Relaxed structures: P-3m1 Sb2Te(0001) on P-62m Pt2Ge(11-21)

7 cells of Sb2Te(0001) on 2 of Pt2Ge(11-21), with [1-100] along [1-213]; the film is strained by +4.5% and −3.7% in the plane and +0.0% along its normal. The learned potential PET-MAD placed the film on the substrate, for up to three pairs of terminations. DFT then relaxed up to 6 Å on each side of the interface, with the rest of the substrate held and the rest of the film rigid, and the same atoms of each slab alone.

The strained slab of P-3m1 Sb2Te(0001) alone (42 Sb and 21 Te atoms), relaxed in r2SCAN+rVV10:
63
Lattice="7.5916 0 0 2.617 14.956 0 0 0 28.8" pbc="T T F"
Sb 6.422 0.59 6.804
Sb 2.457 2.725 6.804
Sb 6.086 4.862 6.804
Sb 2.122 6.999 6.805
Sb 5.749 9.136 6.804
Sb 9.377 11.271 6.805
Sb 5.413 13.409 6.803
Sb 1.352 0.537 8.319
Sb 4.978 2.675 8.319
Sb 1.015 4.811 8.319
Sb 4.644 6.948 8.32
Sb 8.27 9.084 8.32
Sb 4.307 11.223 8.319
Sb 7.934 13.359 8.32
Sb 3.88 0.442 10.652
Sb 7.508 2.579 10.652
Sb 3.544 4.715 10.652
Sb 7.171 6.852 10.653
Sb 3.207 8.989 10.652
Sb 6.834 11.125 10.652
Sb 2.87 13.262 10.653
Sb 6.398 0.384 12.161
Sb 2.434 2.52 12.161
Sb 6.062 4.657 12.161
Sb 2.097 6.793 12.161
Sb 5.725 8.93 12.161
Sb 9.352 11.067 12.161
Sb 5.388 13.203 12.161
Te 1.356 0.473 14.73
Te 4.984 2.61 14.73
Te 1.02 4.747 14.73
Te 4.647 6.883 14.73
Te 8.274 9.02 14.73
Te 4.31 11.156 14.73
Te 7.938 13.293 14.73
Sb 3.874 0.441 16.413
Sb 7.501 2.578 16.413
Sb 3.537 4.714 16.413
Sb 7.164 6.851 16.413
Sb 3.2 8.987 16.413
Sb 6.827 11.124 16.413
Sb 2.863 13.261 16.413
Te 6.377 0.311 18.328
Te 2.412 2.447 18.328
Te 6.04 4.584 18.328
Te 2.076 6.721 18.328
Te 5.703 8.857 18.328
Te 9.33 10.994 18.328
Te 5.366 13.13 18.328
Sb 1.295 0.218 20.295
Sb 4.922 2.354 20.295
Sb 0.958 4.491 20.295
Sb 4.585 6.628 20.295
Sb 8.213 8.764 20.295
Sb 4.248 10.901 20.295
Sb 7.876 13.037 20.295
Te 3.806 0.156 21.957
Te 7.434 2.292 21.957
Te 3.469 4.429 21.957
Te 7.097 6.565 21.957
Te 3.132 8.702 21.957
Te 6.76 10.839 21.957
Te 2.796 12.975 21.957

The interface (30 Ge, 60 Pt, 42 Sb and 21 Te atoms), relaxed in r2SCAN+rVV10:
153
Lattice="7.5916 0 0 2.617 14.956 0 0 0 43.2" pbc="T T F"
Ge 1.921 6.757 7.472
Ge 3.23 14.235 7.472
Pt 3.5 4.883 7.755
Pt 4.808 12.361 7.755
Pt 0.481 1.737 8.025
Pt 5.335 2.682 8.031
Pt 7.113 7.304 8.022
Pt 1.79 9.215 8.025
Pt 6.644 10.16 8.031
Pt 8.421 14.782 8.022
Ge 2.77 2.581 8.088
Ge 5.897 5.19 8.086
Ge 4.078 10.059 8.088
Ge 7.205 12.668 8.086
Pt 2.943 0.032 8.43
Pt 8.377 4.59 8.44
Pt 4.252 7.51 8.43
Pt 9.686 12.068 8.44
Ge 6.328 1.514 9.907
Ge 7.636 8.992 9.907
Pt 1.703 7.021 10.038
Pt 3.011 14.499 10.038
Pt 3.732 2.045 10.329
Pt 6.246 4.157 10.33
Pt 5.041 9.523 10.329
Pt 7.555 11.635 10.33
Pt 3.501 4.861 10.484
Pt 4.81 12.339 10.484
Pt 0.966 2.278 10.836
Pt 6.491 6.925 10.829
Pt 2.274 9.756 10.836
Pt 7.8 14.403 10.829
Ge 0.864 4.939 10.986
Ge 3.903 7.474 10.977
Ge 2.172 12.417 10.986
Ge 5.212 14.952 10.977
Ge 4.639 3.516 12.269
Ge 5.947 10.994 12.269
Pt 6.291 1.548 12.438
Pt 7.6 9.026 12.438
Pt 2.122 3.961 12.812
Pt 4.633 6.071 12.812
Pt 3.43 11.439 12.812
Pt 5.941 13.549 12.812
Pt 1.842 6.843 12.87
Pt 3.15 14.321 12.87
Pt 3.5 1.444 13.205
Pt 6.874 4.279 13.205
Pt 4.809 8.922 13.205
Pt 8.183 11.757 13.205
Ge 0.973 1.856 13.341
Ge 2.264 9.364 13.328
Ge 6.86 6.878 13.402
Ge 8.195 14.34 13.376
Ge 2.798 5.538 14.735
Ge 3.988 13.01 14.778
Pt 4.559 3.634 14.863
Pt 5.78 11.107 14.857
Pt 6.015 1.157 15.318
Pt 2.543 8.056 15.345
Pt 1.195 0.546 15.429
Pt 7.781 5.786 15.425
Pt 7.289 8.602 15.37
Pt 1.756 3.355 15.533
Pt 4.987 6.431 15.535
Pt 8.873 13.255 15.5
Pt 6.188 13.92 15.512
Pt 2.955 10.858 15.577
Ge 6.878 3.486 15.668
Ge 3.52 1.495 15.818
Ge 8.06 10.942 15.772
Ge 4.804 9.002 15.934
Pt 2.611 5.709 17.277
Pt 3.532 13.124 17.325
Ge 8.38 7.552 17.43
Ge 6.71 0.043 17.459
Pt 3.847 3.206 17.785
Ge 5.053 5.358 17.758
Ge 5.93 12.978 17.76
Pt 4.175 0.386 17.931
Pt 6.524 2.537 17.945
Pt 5.826 7.805 17.901
Pt 5.072 10.677 17.895
Ge 1.373 3.329 17.989
Pt 3.03 8.459 18.041
Pt 1.355 0.844 18.142
Pt 7.734 9.969 18.081
Ge 2.476 10.915 18.058
Pt 7.475 5.343 18.172
Pt 8.341 12.84 18.233
Te 4.82 2.464 20.207
Te 4.165 7.292 20.177
Te 4.226 11.201 20.599
Te 1.225 0.484 20.703
Te 8.171 4.981 20.703
Te 7.851 9.187 20.68
Te 7.853 13.276 20.766
Sb 5.703 4.801 22.073
Sb 5.371 9.075 22.221
Sb 6.273 0.639 22.271
Sb 2.317 2.697 22.324
Sb 1.793 7.104 22.367
Sb 9.148 11.23 22.433
Sb 5.229 13.33 22.424
Te 3.693 0.753 24.204
Te 7.398 2.825 24.203
Te 3.274 5.061 24.284
Te 6.946 7.013 24.261
Te 6.678 11.332 24.297
Te 2.729 13.497 24.264
Te 2.989 9.225 24.396
Sb 1.188 0.82 26.224
Sb 4.815 2.957 26.224
Sb 8.442 5.093 26.224
Sb 4.478 7.23 26.224
Sb 8.105 9.366 26.224
Sb 4.141 11.503 26.224
Sb 7.769 13.639 26.224
Te 6.261 0.853 27.906
Te 2.297 2.989 27.906
Te 5.924 5.126 27.906
Te 1.96 7.262 27.906
Te 5.588 9.399 27.906
Te 9.215 11.536 27.906
Te 5.251 13.672 27.906
Sb 3.709 0.766 30.469
Sb 7.337 2.903 30.469
Sb 3.372 5.04 30.469
Sb 7 7.176 30.469
Sb 3.036 9.313 30.469
Sb 6.663 11.449 30.469
Sb 2.699 13.586 30.469
Sb 1.198 0.829 31.967
Sb 4.825 2.965 31.967
Sb 8.453 5.102 31.967
Sb 4.489 7.238 31.967
Sb 8.116 9.375 31.967
Sb 4.152 11.511 31.967
Sb 7.779 13.648 31.967
Sb 6.274 0.915 34.282
Sb 2.31 3.051 34.282
Sb 5.937 5.188 34.282
Sb 1.973 7.325 34.282
Sb 5.6 9.461 34.282
Sb 9.228 11.598 34.282
Sb 5.264 13.734 34.282
Sb 3.759 0.971 35.785
Sb 7.387 3.107 35.785
Sb 3.422 5.244 35.785
Sb 7.05 7.381 35.785
Sb 3.086 9.517 35.785
Sb 6.713 11.654 35.785
Sb 2.749 13.79 35.785

The strained slab of P-3m1 Sb2Te(0001) alone (42 Sb and 21 Te atoms), relaxed in r2SCAN+rVV10:
63
Lattice="7.5916 0 0 2.617 14.956 0 0 0 28.8" pbc="T T F"
Te 1.047 0.518 6.824
Te 4.675 2.656 6.825
Te 8.302 4.793 6.824
Te 4.338 6.93 6.823
Te 7.965 9.065 6.822
Te 4.001 11.201 6.822
Te 7.628 13.337 6.824
Sb 6.137 0.559 8.483
Sb 2.173 2.696 8.483
Sb 5.801 4.834 8.483
Sb 1.837 6.97 8.483
Sb 5.464 9.106 8.483
Sb 9.091 11.242 8.483
Sb 5.127 13.378 8.483
Te 3.613 0.662 10.447
Te 7.24 2.799 10.448
Te 3.276 4.935 10.448
Te 6.904 7.072 10.448
Te 2.94 9.208 10.448
Te 6.567 11.345 10.448
Te 2.603 13.481 10.448
Sb 1.107 0.777 12.389
Sb 4.734 2.913 12.389
Sb 8.362 5.05 12.389
Sb 4.398 7.186 12.389
Sb 8.025 9.323 12.389
Sb 4.061 11.46 12.389
Sb 7.688 13.596 12.389
Te 6.181 0.809 14.072
Te 2.216 2.946 14.072
Te 5.844 5.082 14.072
Te 1.88 7.219 14.072
Te 5.507 9.356 14.072
Te 9.134 11.492 14.072
Te 5.17 13.629 14.072
Sb 3.629 0.723 16.635
Sb 7.256 2.86 16.635
Sb 3.292 4.996 16.635
Sb 6.919 7.133 16.635
Sb 2.955 9.269 16.635
Sb 6.583 11.406 16.635
Sb 2.618 13.543 16.635
Sb 1.117 0.785 18.133
Sb 4.745 2.922 18.133
Sb 8.372 5.058 18.133
Sb 4.408 7.195 18.133
Sb 8.035 9.331 18.133
Sb 4.071 11.468 18.133
Sb 7.699 13.605 18.133
Sb 6.194 0.872 20.448
Sb 2.229 3.008 20.448
Sb 5.857 5.145 20.448
Sb 1.892 7.281 20.448
Sb 5.52 9.418 20.448
Sb 9.147 11.554 20.448
Sb 5.183 13.691 20.448
Sb 3.679 0.927 21.951
Sb 7.306 3.064 21.951
Sb 3.342 5.201 21.951
Sb 6.969 7.337 21.951
Sb 3.005 9.474 21.951
Sb 6.633 11.61 21.951
Sb 2.668 13.747 21.951
